Relaxed structures: CdBr2 on HfS3

In the stack, the two sheets are strained by up to about 3% to share a cell.

The stack (Br24Cd12Hf18S54), relaxed in r2SCAN+rVV10:
108
Lattice="10.6554 0 0 3.3035 15.4903 0 0 0 26.4941" pbc="T T F"
S 0.867 0.842 7.002
S 4.417 0.839 7.005
S 7.969 0.841 7.002
S 0.846 2.916 6.999
S 4.401 2.914 6.998
S 7.956 2.915 6.998
S 4.335 6.005 7.003
S 7.885 6.004 7.004
S 11.439 6.002 7.005
S 4.321 8.079 6.998
S 7.875 8.079 6.997
S 11.423 8.077 6.998
S 4.25 11.168 7.003
S 7.803 11.166 7.005
S 11.353 11.166 7.004
S 4.236 13.242 6.996
S 7.786 13.24 6.996
S 11.341 13.24 6.997
Hf 2.633 1.882 8.566
Hf 6.186 1.881 8.565
Hf 9.736 1.88 8.566
Hf 2.552 7.044 8.567
Hf 6.103 7.045 8.566
Hf 9.655 7.043 8.567
Hf 6.019 12.207 8.565
Hf 9.571 12.208 8.565
Hf 13.124 12.207 8.566
S 2.591 4.464 9.448
S 6.142 4.462 9.449
S 9.695 4.463 9.449
S 9.612 9.625 9.449
S 5.98 14.788 9.443
S 9.531 14.788 9.442
S 13.084 14.792 9.444
S 2.51 9.626 9.45
S 6.062 9.625 9.451
S 0.856 1.883 10.423
S 4.41 1.882 10.422
S 7.96 1.882 10.425
S 4.328 7.045 10.427
S 7.879 7.046 10.427
S 11.432 7.046 10.426
S 4.244 12.208 10.424
S 7.795 12.207 10.424
S 11.348 12.208 10.423
Hf 4.365 4.463 11.309
Hf 7.916 4.464 11.308
Hf 11.469 4.469 11.306
Hf 4.287 9.625 11.31
Hf 7.839 9.624 11.31
Hf 11.39 9.629 11.31
Hf 4.205 14.793 11.302
Hf 7.755 14.786 11.301
Hf 11.308 14.791 11.3
S 6.219 0.345 12.844
S 13.095 13.747 12.843
S 2.672 0.344 12.851
S 9.769 0.33 12.884
S 2.588 3.424 12.858
S 6.148 3.432 12.89
S 9.696 3.429 12.869
S 2.586 5.499 12.885
S 6.131 5.507 12.867
S 9.682 5.503 12.872
S 2.515 8.596 12.885
S 6.069 8.592 12.887
S 9.627 8.59 12.877
S 2.506 10.671 12.871
S 6.06 10.667 12.863
S 9.607 10.664 12.882
S 5.987 13.761 12.884
S 9.544 13.761 12.874
Br 10.25 2.321 16.345
Br 3.424 3.619 16.345
Br 7.248 4.902 16.337
Br 11.072 6.199 16.332
Br 4.24 7.486 16.327
Br 8.059 8.78 16.331
Br 11.883 10.068 16.334
Br 5.053 11.363 16.338
Br 8.882 12.646 16.342
Br 6.414 1.037 16.352
Br 12.711 13.945 16.355
Br 5.889 15.23 16.357
Cd 0.308 0.171 17.923
Cd 4.14 1.461 17.921
Cd 7.967 2.754 17.919
Cd 1.135 4.043 17.916
Cd 4.964 5.335 17.914
Cd 8.793 6.626 17.913
Cd 1.964 7.913 17.911
Cd 5.789 9.204 17.91
Cd 9.615 10.498 17.915
Cd 2.789 11.785 17.917
Cd 6.616 13.075 17.917
Cd 10.439 14.371 17.921
Br 8.69 0.599 19.497
Br 1.864 1.89 19.494
Br 5.689 3.182 19.494
Br 9.517 4.471 19.492
Br 2.687 5.761 19.492
Br 6.515 7.051 19.489
Br 10.341 8.342 19.49
Br 3.513 9.63 19.49
Br 7.338 10.922 19.492
Br 11.168 12.213 19.492
Br 4.339 13.505 19.494
Br 8.167 14.797 19.495
